Relaxed structures from a DFT study of interstitial C inside the layer in free-standing monolayer 1T-SnS2

They can include metastable forms and reference structures, such as a clean host or a free molecule. Learned potentials proposed many of the starting structures, and made any amorphous part.

A slab (CS72Sn36), relaxed in HSE06:
109
Lattice="21.9573 0 0 -10.9787 19.0156 0 0 0 19" pbc="T T F"
S 6.839 17.092 7.575
S 20.052 0.082 7.941
S 5.443 13.715 7.902
S 1.806 7.373 8.049
S 5.491 7.397 8.021
S 3.632 10.549 7.986
S 7.338 10.585 7.971
S 1.768 13.74 8.027
S 9.193 13.861 8.026
S 1.8 1.022 8.129
S 5.49 1.046 8.123
S 9.14 1.061 8.139
S 3.653 4.219 8.06
S 7.322 4.223 8.085
S 10.985 4.229 8.139
S 9.164 7.401 8.057
S 12.823 7.389 8.128
S -3.667 10.538 8.142
S -0.035 10.543 8.073
S 14.67 10.533 8.137
S 11.006 10.588 8.063
S -1.855 13.73 8.125
S 12.895 13.708 8.14
S 11.277 16.824 8.129
S -0.053 16.917 8.12
S 3.509 16.976 8.056
S 12.793 1.087 8.169
S -0.089 4.173 8.165
S 14.648 4.204 8.197
S -1.856 7.349 8.152
S 16.48 7.342 8.162
S -5.473 13.718 8.17
S -7.24 16.87 8.173
S -3.649 16.897 8.153
S 18.355 4.11 8.279
S 16.552 0.999 8.397
C 8.074 17.749 8.623
Sn 5.434 15.862 9.29
Sn 5.501 9.547 9.431
Sn 3.649 12.686 9.408
Sn 7.336 12.757 9.358
Sn 1.845 3.153 9.512
Sn 5.49 3.177 9.537
Sn 3.671 6.352 9.487
Sn 7.319 6.364 9.495
Sn 1.835 9.519 9.483
Sn 9.144 9.549 9.468
Sn -0.003 12.673 9.52
Sn 10.975 12.725 9.497
Sn 1.794 15.847 9.525
Sn 7.324 0.002 9.598
Sn 10.962 0.006 9.597
Sn 14.61 0.011 9.62
Sn 9.137 3.184 9.573
Sn 12.782 3.173 9.636
Sn 14.621 6.323 9.612
Sn 18.279 6.335 9.637
Sn 0.026 6.36 9.554
Sn 10.965 6.358 9.555
Sn -1.829 9.502 9.571
Sn 12.801 9.518 9.561
Sn 16.467 9.489 9.601
Sn 14.654 12.644 9.609
Sn -3.654 12.665 9.596
Sn -5.452 15.844 9.627
Sn -1.831 15.849 9.592
Sn 9.254 16.015 9.56
Sn 11.016 18.89 9.605
Sn -7.295 18.997 9.585
Sn 16.419 3.103 9.689
Sn -9.062 15.799 9.663
Sn -1.819 3.319 9.843
Sn 7.321 18.85 10.339
S 5.513 11.675 10.839
S 7.267 14.914 10.767
S 3.676 8.478 10.91
S 7.305 8.496 10.91
S 1.857 11.624 10.922
S 9.106 11.678 10.888
S 3.69 14.778 10.856
S -0.004 2.079 10.975
S 3.658 2.138 10.995
S 7.301 2.141 11.018
S 1.844 5.283 10.962
S 5.482 5.314 10.953
S 9.119 5.32 10.992
S 14.631 8.439 11.039
S 0.033 8.463 10.987
S 10.942 8.485 10.976
S -1.805 11.608 11.016
S 12.783 11.615 11.009
S 0.012 14.77 11.002
S 10.968 14.779 11.02
S 1.796 17.947 11.033
S 10.936 2.127 11.055
S 14.57 2.104 11.139
S 12.776 5.304 11.053
S 16.474 5.252 11.084
S -3.653 8.448 11.055
S -5.475 11.594 11.058
S -7.271 14.754 11.096
S -3.633 14.776 11.063
S -9.062 17.974 11.081
S -5.459 17.977 11.064
S -1.832 17.964 11.053
S 18.365 2.136 11.246
S -1.8 5.385 11.158
S 5.295 17.756 11.158
S 9.451 17.988 11.425

A slab (CS72Sn36, charge -1, net moment 1 μB), relaxed in HSE06:
109
Lattice="21.9573 0 0 -10.9787 19.0156 0 0 0 19" pbc="T T F"
S 6.878 17.069 7.562
S 20.075 0.072 7.944
S 0.075 4.23 7.917
S 1.836 7.395 7.936
S 5.505 7.406 7.946
S 3.648 10.561 7.92
S 7.347 10.601 7.934
S 5.458 13.722 7.872
S 5.501 1.028 8.039
S 9.143 1.054 8.045
S 3.689 4.21 7.966
S 7.335 4.226 8
S 18.164 4.206 8.026
S -1.857 7.365 7.98
S 9.166 7.414 7.998
S -3.675 10.545 8.046
S -0.025 10.548 7.972
S 11.004 10.606 8.032
S -1.854 13.723 8.039
S 1.779 13.732 7.956
S 9.2 13.881 8.03
S -0.047 16.903 8.033
S 3.523 16.958 7.992
S 1.819 0.982 8.066
S 12.784 1.076 8.074
S 10.977 4.234 8.056
S 14.61 4.205 8.106
S 12.812 7.403 8.063
S 16.445 7.377 8.058
S 14.656 10.551 8.082
S -5.479 13.714 8.11
S 12.886 13.721 8.123
S -7.246 16.858 8.133
S -3.65 16.883 8.073
S 11.268 16.848 8.159
S 16.534 0.983 8.294
C 8.079 17.763 8.629
Sn 7.341 12.764 9.34
Sn 5.441 15.867 9.265
Sn 1.839 3.148 9.407
Sn 20.125 3.126 9.413
Sn 5.496 3.175 9.447
Sn 0.011 6.303 9.377
Sn 3.666 6.342 9.392
Sn 7.319 6.362 9.423
Sn -1.828 9.467 9.443
Sn 1.832 9.495 9.39
Sn 5.5 9.544 9.372
Sn 9.146 9.552 9.427
Sn -0.002 12.655 9.433
Sn 3.651 12.679 9.353
Sn 1.798 15.841 9.449
Sn 7.329 -0.002 9.506
Sn 10.966 0.002 9.501
Sn 14.61 0.02 9.532
Sn 9.142 3.183 9.483
Sn 12.786 3.174 9.546
Sn 14.629 6.316 9.528
Sn 18.287 6.285 9.462
Sn 10.968 6.357 9.488
Sn 12.804 9.517 9.513
Sn 16.472 9.471 9.518
Sn -3.648 12.648 9.514
Sn 10.975 12.734 9.487
Sn -1.826 15.838 9.504
Sn -7.29 19.003 9.525
Sn 16.44 3.105 9.575
Sn 14.657 12.64 9.565
Sn -5.447 15.838 9.564
Sn 9.258 16.043 9.596
Sn -9.057 15.806 9.659
Sn -10.914 18.932 9.654
Sn 7.299 18.886 10.325
S 1.848 5.29 10.843
S 3.678 8.468 10.83
S 1.848 11.601 10.842
S 5.508 11.667 10.796
S 3.675 14.766 10.804
S 7.258 14.906 10.763
S 0.084 2.099 10.916
S 3.685 2.147 10.906
S 7.316 2.138 10.927
S -1.801 5.241 10.855
S 5.49 5.317 10.868
S 9.12 5.315 10.915
S -3.633 8.401 10.923
S 0.02 8.412 10.85
S 7.304 8.491 10.853
S 10.942 8.48 10.924
S -1.8 11.579 10.915
S 9.106 11.671 10.867
S 0.012 14.757 10.917
S 1.792 17.945 10.945
S 10.936 2.123 10.962
S 14.564 2.109 11.037
S 12.771 5.307 10.976
S 16.469 5.264 10.972
S 14.631 8.435 10.97
S -5.458 11.575 10.987
S 12.79 11.61 10.976
S -3.619 14.763 10.985
S 10.978 14.774 11.029
S -5.437 17.975 10.992
S -1.825 17.958 10.959
S -7.246 14.741 11.058
S 5.272 17.75 11.098
S -9.017 17.962 11.072
S 18.287 2.152 11.169
S 9.429 18.012 11.438

A slab (CS72Sn36, charge -1, net moment 1 μB), relaxed in HSE06:
109
Lattice="21.9573 0 0 -10.9787 19.0156 0 0 0 19" pbc="T T F"
S 6.87 17.065 7.567
S 20.072 0.067 7.933
S 0.08 4.244 7.927
S 5.45 13.717 7.899
S 3.696 4.219 8.002
S 18.155 4.219 8.032
S -1.856 7.376 8.01
S 1.839 7.403 7.977
S 5.506 7.409 7.998
S 9.162 7.413 8.05
S -0.025 10.554 8.018
S 3.645 10.561 7.967
S 7.342 10.597 7.974
S 1.774 13.734 7.999
S 9.196 13.875 8.042
S 3.512 16.959 8.017
S 1.826 0.988 8.072
S 5.509 1.036 8.075
S 9.141 1.061 8.095
S 12.774 1.082 8.11
S 7.336 4.231 8.055
S 10.97 4.238 8.106
S 14.6 4.211 8.134
S 12.805 7.404 8.103
S 16.44 7.384 8.087
S -3.674 10.55 8.084
S 11 10.601 8.064
S 14.654 10.551 8.113
S -5.476 13.716 8.14
S -1.853 13.727 8.084
S 12.887 13.717 8.137
S -7.24 16.861 8.148
S -3.645 16.889 8.112
S -0.051 16.908 8.078
S 11.27 16.846 8.155
S 16.525 0.987 8.301
C 8.077 17.762 8.625
Sn 5.439 15.87 9.28
Sn 20.123 3.135 9.403
Sn 1.837 3.151 9.422
Sn 0.009 6.307 9.404
Sn 3.664 6.345 9.437
Sn 1.83 9.499 9.439
Sn 5.497 9.547 9.422
Sn 3.649 12.683 9.394
Sn 7.339 12.768 9.365
Sn 10.964 0.006 9.547
Sn 5.494 3.178 9.492
Sn 9.14 3.186 9.54
Sn 18.284 6.291 9.482
Sn 7.317 6.366 9.481
Sn 10.966 6.36 9.539
Sn -1.83 9.472 9.483
Sn 12.803 9.521 9.548
Sn 9.144 9.555 9.469
Sn -0.003 12.659 9.48
Sn 10.973 12.738 9.504
Sn 1.797 15.845 9.488
Sn -7.292 19.006 9.541
Sn 7.327 0.002 9.551
Sn 14.609 0.024 9.552
Sn 16.439 3.108 9.586
Sn 12.785 3.178 9.587
Sn 14.628 6.319 9.56
Sn 16.47 9.475 9.552
Sn 14.655 12.644 9.589
Sn -3.65 12.652 9.553
Sn -5.449 15.842 9.592
Sn -1.828 15.843 9.55
Sn 9.256 16.045 9.594
Sn -10.918 18.933 9.645
Sn -9.059 15.81 9.663
Sn 7.302 18.89 10.321
S 5.51 11.676 10.835
S 3.681 14.775 10.835
S 7.262 14.915 10.776
S 0.072 2.098 10.911
S 3.673 2.145 10.931
S -1.804 5.236 10.867
S 1.839 5.285 10.873
S 5.483 5.317 10.918
S 0.015 8.411 10.89
S 3.675 8.47 10.879
S 7.304 8.498 10.903
S 1.848 11.607 10.889
S 9.107 11.682 10.895
S 7.31 2.139 10.977
S 10.939 2.125 11.011
S 9.12 5.319 10.972
S 12.776 5.31 11.018
S 16.472 5.263 10.994
S -3.637 8.401 10.955
S 14.63 8.438 11.004
S 10.943 8.488 10.967
S -5.465 11.58 11.02
S -1.805 11.582 10.958
S 12.787 11.619 11.001
S -3.627 14.768 11.023
S 0.012 14.763 10.962
S 10.975 14.783 11.035
S -5.447 17.977 11.022
S -1.827 17.962 11.006
S 1.797 17.951 10.981
S 14.572 2.11 11.061
S -7.255 14.747 11.076
S 5.279 17.757 11.109
S -9.027 17.965 11.076
S 18.293 2.156 11.164
S 9.43 18.017 11.433

A slab (CS72Sn36, charge -2), relaxed in HSE06:
109
Lattice="21.9573 0 0 -10.9787 19.0156 0 0 0 19" pbc="T T F"
S 6.873 16.987 7.569
S 0.257 4.342 7.767
S 17.972 4.329 7.864
S -1.857 7.413 7.915
S 1.872 7.445 7.943
S 5.452 13.707 7.927
S 9.117 18.955 7.86
S 1.843 0.974 8.043
S 3.735 4.22 7.99
S 5.519 7.417 8.008
S -0.019 10.576 7.991
S 3.657 10.575 7.974
S 7.345 10.599 8.008
S 1.777 13.736 8.003
S 3.513 16.943 8.016
S 5.518 1.029 8.075
S 9.14 1.061 8.097
S 12.762 1.075 8.092
S 7.347 4.236 8.064
S 10.956 4.244 8.111
S 14.558 4.214 8.109
S 9.162 7.419 8.075
S 12.791 7.416 8.112
S 16.404 7.436 8.052
S -3.687 10.576 8.06
S 10.997 10.606 8.102
S 14.636 10.575 8.128
S -1.857 13.737 8.079
S 9.196 13.857 8.086
S -3.648 16.889 8.119
S -0.055 16.905 8.075
S 16.512 0.977 8.234
S -5.486 13.725 8.155
S 12.878 13.721 8.18
S 11.28 16.844 8.199
S -7.241 16.858 8.17
C 8.071 17.715 8.616
Sn 20.117 3.045 9.048
Sn 0.002 6.289 9.306
Sn 5.436 15.861 9.307
Sn 1.818 3.16 9.374
Sn 3.655 6.342 9.423
Sn 18.286 6.275 9.378
Sn -1.833 9.461 9.428
Sn 1.827 9.495 9.423
Sn 5.493 9.544 9.442
Sn 3.647 12.679 9.41
Sn 7.337 12.764 9.407
Sn 3.677 0.003 9.543
Sn 10.968 0.007 9.54
Sn 14.616 0.032 9.523
Sn 16.47 3.121 9.515
Sn 5.494 3.182 9.493
Sn 9.142 3.188 9.546
Sn 14.637 6.318 9.54
Sn 7.315 6.365 9.499
Sn 16.467 9.476 9.54
Sn 9.144 9.554 9.505
Sn -3.652 12.651 9.548
Sn -0.008 12.656 9.47
Sn -1.83 15.844 9.55
Sn 1.796 15.847 9.489
Sn 7.324 0.005 9.554
Sn 12.79 3.181 9.575
Sn 10.97 6.36 9.556
Sn 12.805 9.521 9.573
Sn 14.65 12.647 9.615
Sn 10.97 12.739 9.55
Sn -5.452 15.849 9.608
Sn 9.254 16.045 9.647
Sn -9.062 15.82 9.712
Sn -10.92 18.963 9.655
Sn 7.299 18.925 10.265
S -1.808 5.177 10.674
S 1.83 5.3 10.831
S 0.001 8.392 10.831
S 7.244 14.896 10.819
S 0.111 2.111 10.87
S 3.676 2.158 10.913
S 5.482 5.326 10.924
S 16.478 5.276 10.944
S -3.626 8.381 10.895
S 3.67 8.468 10.879
S 7.302 8.495 10.929
S -1.806 11.571 10.935
S 1.837 11.6 10.886
S 5.501 11.668 10.863
S 9.104 11.673 10.94
S 3.666 14.771 10.851
S 7.317 2.14 10.981
S 10.946 2.125 11.006
S 14.586 2.115 11.017
S 9.122 5.317 10.987
S 12.782 5.314 11.017
S 14.631 8.437 11.006
S 10.945 8.484 10.994
S -5.458 11.575 11.023
S 12.789 11.616 11.037
S -3.624 14.765 11.026
S 0.008 14.76 10.959
S -5.444 17.983 11.03
S -1.823 17.963 11.004
S 1.802 17.956 10.969
S 18.251 2.169 11.105
S -7.248 14.746 11.107
S 10.971 14.777 11.088
S 5.284 17.767 11.08
S -9.021 17.976 11.095
S 9.407 18.052 11.431

A slab (CS72Sn36, charge +2), relaxed in rev-vdW-DF2:
109
Lattice="22.0974 0 0 -11.0487 19.1369 0 0 0 19" pbc="T T F"
S 2.07 1.193 7.749
S 20.027 1.192 7.749
S 11.048 16.754 7.742
S 5.566 1.064 8.131
S 16.532 1.063 8.132
S 0 4.227 8.141
S 3.705 4.288 8.13
S 18.393 4.287 8.128
S 9.186 13.787 8.124
S 12.91 13.787 8.122
S -7.386 17.024 8.14
S 7.385 17.023 8.142
Sn 0 0.002 8.216
S 9.216 1.055 8.226
S 12.883 1.055 8.226
S 7.391 4.266 8.179
S 11.049 4.251 8.209
S 14.707 4.265 8.178
S -1.833 7.44 8.242
S 1.835 7.44 8.244
S 9.207 7.441 8.207
S 12.89 7.441 8.205
S 5.522 7.453 8.224
S 16.576 7.452 8.22
S 7.354 10.628 8.221
S 11.048 10.602 8.172
S 14.743 10.628 8.217
S -5.521 13.83 8.24
S 5.521 13.829 8.244
S -3.687 17.006 8.244
S 3.688 17.005 8.246
S -3.677 10.634 8.266
S 0.001 10.632 8.283
S 3.678 10.635 8.27
S -1.84 13.821 8.283
S 1.841 13.821 8.285
S 0.001 17.005 8.272
Sn 3.708 0.02 9.535
Sn 18.391 0.021 9.537
Sn 1.873 3.199 9.533
Sn 20.225 3.199 9.533
Sn 9.213 15.915 9.53
Sn 12.883 15.916 9.528
Sn 5.555 3.207 9.613
Sn 16.543 3.207 9.613
Sn 11.049 12.723 9.605
Sn 7.376 0.004 9.699
Sn 11.049 0.002 9.735
Sn 14.722 0.003 9.701
Sn 9.216 3.192 9.695
Sn 12.882 3.192 9.695
Sn 0 6.394 9.72
Sn 3.691 6.385 9.698
Sn 7.372 6.385 9.694
Sn 11.049 6.379 9.696
Sn 14.726 6.385 9.691
Sn 18.407 6.385 9.695
Sn 5.527 9.567 9.732
Sn 9.206 9.56 9.69
Sn 12.893 9.561 9.688
Sn 16.571 9.567 9.728
Sn 7.365 12.748 9.695
Sn 14.732 12.748 9.69
Sn -5.51 15.939 9.719
Sn 5.51 15.94 9.723
Sn -1.841 9.572 9.759
Sn 1.841 9.572 9.761
Sn -3.679 12.756 9.758
Sn 0 12.758 9.779
Sn 3.679 12.756 9.762
Sn -1.837 15.945 9.762
Sn 1.838 15.945 9.764
C 0 -0.001 10.397
S 0 1.751 10.991
S 3.625 2.092 11.023
S 18.473 2.093 11.024
S 11.049 14.952 11.016
S -9.531 18.258 10.99
S 9.532 18.258 10.991
S -1.808 5.204 11.138
S 1.808 5.204 11.139
S 12.867 11.728 11.149
S -7.448 14.969 11.135
S 7.448 14.969 11.138
S -5.636 18.1 11.14
S 5.637 18.1 11.142
S 7.326 2.13 11.158
S 11.049 2.134 11.199
S 14.772 2.131 11.158
S 5.508 5.279 11.157
S 9.2 5.312 11.182
S 12.899 5.312 11.18
S 16.59 5.28 11.155
S -3.681 8.476 11.217
S -0.001 8.475 11.237
S 3.681 8.475 11.22
S 7.373 8.502 11.196
S 11.05 8.515 11.178
S 14.726 8.503 11.193
S -5.551 11.713 11.215
S 5.551 11.713 11.22
S 9.233 11.729 11.152
S -3.71 14.898 11.236
S 3.709 14.898 11.24
S -1.869 18.086 11.222
S 1.869 18.086 11.223
S -1.85 11.69 11.254
S 1.849 11.69 11.257
S 0 14.892 11.258

A slab (CS72Sn36, charge +1, net moment 1 μB), relaxed in rev-vdW-DF2:
109
Lattice="22.0974 0 0 -11.0487 19.1369 0 0 0 19" pbc="T T F"
S 2.065 1.177 7.745
S 11.062 16.76 7.745
S 20.04 1.189 7.753
S 16.533 1.05 8.128
S 5.571 1.072 8.138
S -0.012 4.258 8.14
S 3.715 4.302 8.142
S 18.406 4.293 8.128
S 9.179 13.77 8.14
S 12.906 13.779 8.137
S -7.393 17.026 8.146
S 7.353 17.016 8.138
S 9.214 1.05 8.227
S 12.884 1.052 8.223
S 7.387 4.271 8.185
S 11.054 4.253 8.209
S 14.707 4.266 8.175
S -1.833 7.442 8.243
S 1.84 7.449 8.243
S 9.209 7.442 8.212
S 12.892 7.438 8.209
S 5.521 7.452 8.228
S 16.58 7.453 8.223
S 7.356 10.63 8.227
S 11.043 10.605 8.184
S 14.746 10.633 8.226
S -5.526 13.824 8.249
S 5.517 13.819 8.242
S -3.685 17.011 8.249
S 3.686 17.002 8.242
Sn -11.041 19.133 8.235
S -3.682 10.641 8.271
S 0.001 10.64 8.283
S 3.67 10.638 8.268
S -1.844 13.823 8.286
S 1.834 13.815 8.282
S -0.008 17.005 8.271
Sn 3.7 0.033 9.543
Sn 18.398 0.011 9.535
Sn 20.238 3.197 9.534
Sn 12.87 15.918 9.541
Sn 1.876 3.205 9.557
Sn 5.551 3.211 9.627
Sn 16.556 3.199 9.608
Sn 11.043 12.726 9.625
Sn 9.209 15.911 9.555
Sn 7.369 0.007 9.703
Sn 11.049 0.002 9.733
Sn 14.729 -0.001 9.696
Sn 9.216 3.192 9.696
Sn 12.888 3.188 9.69
Sn -3.683 6.381 9.696
Sn 0.007 6.391 9.718
Sn 3.692 6.388 9.705
Sn 7.372 6.386 9.7
Sn 11.051 6.378 9.697
Sn 14.732 6.381 9.69
Sn -5.526 9.568 9.733
Sn 5.526 9.568 9.736
Sn 9.205 9.56 9.699
Sn 12.892 9.561 9.695
Sn 7.362 12.746 9.704
Sn 14.727 12.753 9.703
Sn -5.526 15.949 9.726
Sn 5.515 15.936 9.716
Sn -1.84 9.572 9.76
Sn 1.842 9.573 9.76
Sn -3.685 12.761 9.763
Sn -0.002 12.759 9.778
Sn 3.679 12.755 9.759
Sn -1.845 15.948 9.763
Sn 1.838 15.945 9.759
C 22.084 0.006 10.417
S -0.02 1.75 11.011
S 18.478 2.091 11.025
S 11.07 14.92 11.048
S -9.541 18.264 11
S 9.523 18.276 11.012
S 3.665 2.093 11.051
S -1.808 5.212 11.141
S -7.458 14.959 11.149
S -5.632 18.116 11.15
S 5.628 18.095 11.14
S 7.332 2.133 11.163
S 11.059 2.133 11.197
S 14.77 2.127 11.153
S 1.823 5.241 11.155
S 5.516 5.289 11.166
S 9.209 5.316 11.184
S 12.902 5.309 11.177
S 16.592 5.281 11.152
S -3.685 8.472 11.22
S 0.004 8.476 11.236
S 3.68 8.477 11.224
S 7.38 8.498 11.203
S 11.049 8.505 11.183
S 14.731 8.494 11.196
S -5.552 11.711 11.222
S 5.548 11.711 11.224
S 9.226 11.717 11.165
S 12.867 11.722 11.161
S -3.709 14.9 11.24
S 3.71 14.895 11.235
S 7.42 14.939 11.153
S -1.869 18.089 11.222
S 1.869 18.092 11.22
S -1.851 11.696 11.255
S 1.846 11.692 11.255
S -0.006 14.892 11.255

A slab (CS72Sn36), relaxed in rev-vdW-DF2:
109
Lattice="22.0974 0 0 -11.0487 19.1369 0 0 0 19" pbc="T T F"
S 2.036 1.215 7.737
S 20.062 1.215 7.736
S 11.049 16.771 7.751
S 18.377 4.292 8.149
S 9.166 13.796 8.127
S 12.932 13.796 8.128
S -7.346 16.965 8.135
S 7.346 16.965 8.133
Sn 0.001 0.018 8.246
S 5.603 1.072 8.158
S 9.212 1.058 8.239
S 12.885 1.058 8.238
S 16.494 1.072 8.155
S 0 4.219 8.153
S 3.721 4.292 8.15
S 7.394 4.257 8.201
S 11.048 4.256 8.226
S 14.703 4.257 8.2
S 9.213 7.449 8.22
S 12.884 7.449 8.22
S 5.511 7.457 8.239
S 16.586 7.457 8.239
S 7.351 10.632 8.23
S 11.049 10.598 8.18
S 14.747 10.632 8.231
S -5.516 13.826 8.249
S 5.516 13.826 8.247
S -3.668 17.006 8.247
S 3.667 17.006 8.245
S -1.846 7.441 8.262
S 1.846 7.441 8.262
S -3.671 10.619 8.281
S 0 10.624 8.296
S 3.671 10.619 8.281
S -1.825 13.815 8.288
S 1.825 13.815 8.288
S 0 16.988 8.272
Sn 1.882 3.176 9.55
Sn 20.215 3.177 9.549
Sn 9.204 15.936 9.53
Sn 12.893 15.936 9.532
Sn 3.716 0.019 9.583
Sn 18.381 0.019 9.58
Sn 5.555 3.197 9.646
Sn 16.542 3.197 9.644
Sn 11.049 12.75 9.607
Sn 7.379 0.002 9.717
Sn 11.049 0.001 9.745
Sn 14.718 0.002 9.715
Sn 9.216 3.191 9.715
Sn 12.881 3.191 9.714
Sn 0 6.36 9.74
Sn 3.688 6.371 9.718
Sn 7.371 6.386 9.709
Sn 11.049 6.383 9.709
Sn 14.726 6.385 9.709
Sn 18.409 6.371 9.717
Sn -5.525 9.567 9.744
Sn 5.525 9.568 9.743
Sn 9.206 9.573 9.697
Sn 12.892 9.573 9.697
Sn -7.363 12.762 9.701
Sn 7.363 12.762 9.7
Sn -5.51 15.952 9.719
Sn 5.51 15.952 9.717
Sn -1.839 9.558 9.775
Sn 1.839 9.558 9.774
Sn -3.679 12.757 9.767
Sn 0 12.753 9.785
Sn 3.679 12.757 9.765
Sn -1.838 15.946 9.764
Sn 1.837 15.946 9.763
C 11.049 19.106 10.429
S 0 1.728 11.007
S 11.048 14.963 11.025
S -9.559 18.224 11.029
S 9.556 18.224 11.028
S 3.657 2.168 11.081
S 18.44 2.166 11.079
S -7.434 14.961 11.145
S 7.433 14.961 11.143
S 7.347 2.133 11.183
S 14.751 2.133 11.181
S 11.049 2.152 11.218
S -1.837 5.193 11.164
S 1.837 5.193 11.164
S 5.518 5.286 11.176
S 9.216 5.32 11.197
S 12.882 5.32 11.197
S 16.579 5.286 11.175
S -3.684 8.473 11.234
S 3.684 8.473 11.234
S 7.381 8.521 11.207
S 11.049 8.524 11.185
S 14.717 8.52 11.207
S -5.561 11.707 11.228
S 5.561 11.707 11.227
S 9.225 11.729 11.155
S 12.872 11.729 11.156
S -3.704 14.906 11.241
S 3.704 14.906 11.239
S -5.557 18.083 11.174
S -1.867 18.084 11.233
S 1.868 18.084 11.232
S 5.557 18.083 11.171
S 0 8.478 11.252
S -1.841 11.681 11.264
S 1.842 11.682 11.263
S 0 14.887 11.261

A slab (CS72Sn36, charge -1, net moment 1 μB), relaxed in rev-vdW-DF2:
109
Lattice="22.0974 0 0 -11.0487 19.1369 0 0 0 19" pbc="T T F"
S 6.914 17.233 7.536
S 5.491 13.83 7.828
S 20.191 0.121 7.914
S 0.054 4.234 7.877
S 3.706 4.239 7.926
S -1.873 7.407 7.932
S 1.838 7.431 7.889
S 5.538 7.454 7.904
S -0.029 10.621 7.922
S 3.667 10.632 7.87
S 7.39 10.676 7.884
S 1.787 13.828 7.912
S 1.82 0.988 8.036
S 5.532 1.037 8.003
S 9.199 1.066 8.01
S 12.871 1.084 8.042
S 18.284 4.218 7.989
S 7.38 4.257 7.967
S 11.045 4.264 8.022
S 16.554 7.415 8.009
S 9.222 7.462 7.958
S 12.89 7.45 8.017
S -3.699 10.618 7.993
S 14.746 10.625 8.026
S 11.07 10.684 7.98
S -1.867 13.816 7.993
S 9.248 13.987 7.978
S -3.676 17 8.032
S -0.047 17.018 7.995
S 3.553 17.078 7.96
S 14.709 4.23 8.072
S -5.517 13.807 8.058
S 12.965 13.824 8.072
S -7.303 16.972 8.093
S 11.33 16.98 8.122
S 16.654 0.988 8.285
C 8.118 17.939 8.578
Sn 3.668 12.761 9.34
Sn 7.386 12.851 9.323
Sn 5.459 15.964 9.283
Sn 20.244 3.135 9.412
Sn 1.852 3.173 9.404
Sn 5.528 3.199 9.448
Sn 0.002 6.34 9.366
Sn 3.686 6.385 9.383
Sn 7.363 6.408 9.422
Sn -1.842 9.53 9.428
Sn 1.838 9.555 9.376
Sn 5.531 9.609 9.36
Sn 9.202 9.619 9.414
Sn -0.006 12.738 9.422
Sn 1.803 15.944 9.446
Sn 7.373 0.002 9.504
Sn 11.032 0.006 9.5
Sn 14.695 0.026 9.543
Sn 9.197 3.207 9.486
Sn 12.865 3.2 9.549
Sn 18.406 6.328 9.453
Sn 11.036 6.403 9.484
Sn 14.72 6.363 9.517
Sn 16.576 9.534 9.498
Sn 12.884 9.585 9.493
Sn -7.348 12.726 9.545
Sn -3.674 12.731 9.498
Sn 11.041 12.825 9.467
Sn -1.842 15.942 9.497
Sn -7.333 19.128 9.525
Sn 16.539 3.136 9.588
Sn -5.485 15.941 9.555
Sn 9.312 16.156 9.597
Sn -9.118 15.91 9.65
Sn -10.967 19.06 9.675
Sn 7.324 19.027 10.35
S 5.543 11.752 10.815
S 3.692 14.857 10.84
S 7.298 15.005 10.794
S 3.7 2.162 10.942
S -1.814 5.27 10.878
S 1.853 5.328 10.868
S 5.518 5.359 10.9
S 9.176 5.356 10.949
S -3.657 8.456 10.943
S 0.015 8.464 10.871
S 3.697 8.526 10.852
S 11.011 8.544 10.946
S 7.348 8.553 10.878
S -1.815 11.655 10.935
S 1.857 11.677 10.863
S 9.161 11.757 10.885
S 0.006 14.849 10.945
S 0.072 2.126 10.952
S 11.003 2.138 10.998
S 7.359 2.152 10.963
S 16.575 5.313 11.003
S 12.853 5.352 11.007
S 14.721 8.496 10.987
S -5.496 11.652 11.002
S 12.868 11.695 10.989
S -3.646 14.856 11.008
S -5.474 18.092 11.022
S -1.84 18.074 10.99
S 1.798 18.061 10.982
S 14.654 2.123 11.081
S -7.292 14.832 11.08
S 11.049 14.87 11.053
S 5.288 17.859 11.144
S -9.072 18.077 11.111
S 18.421 2.203 11.214
S 9.49 18.128 11.464
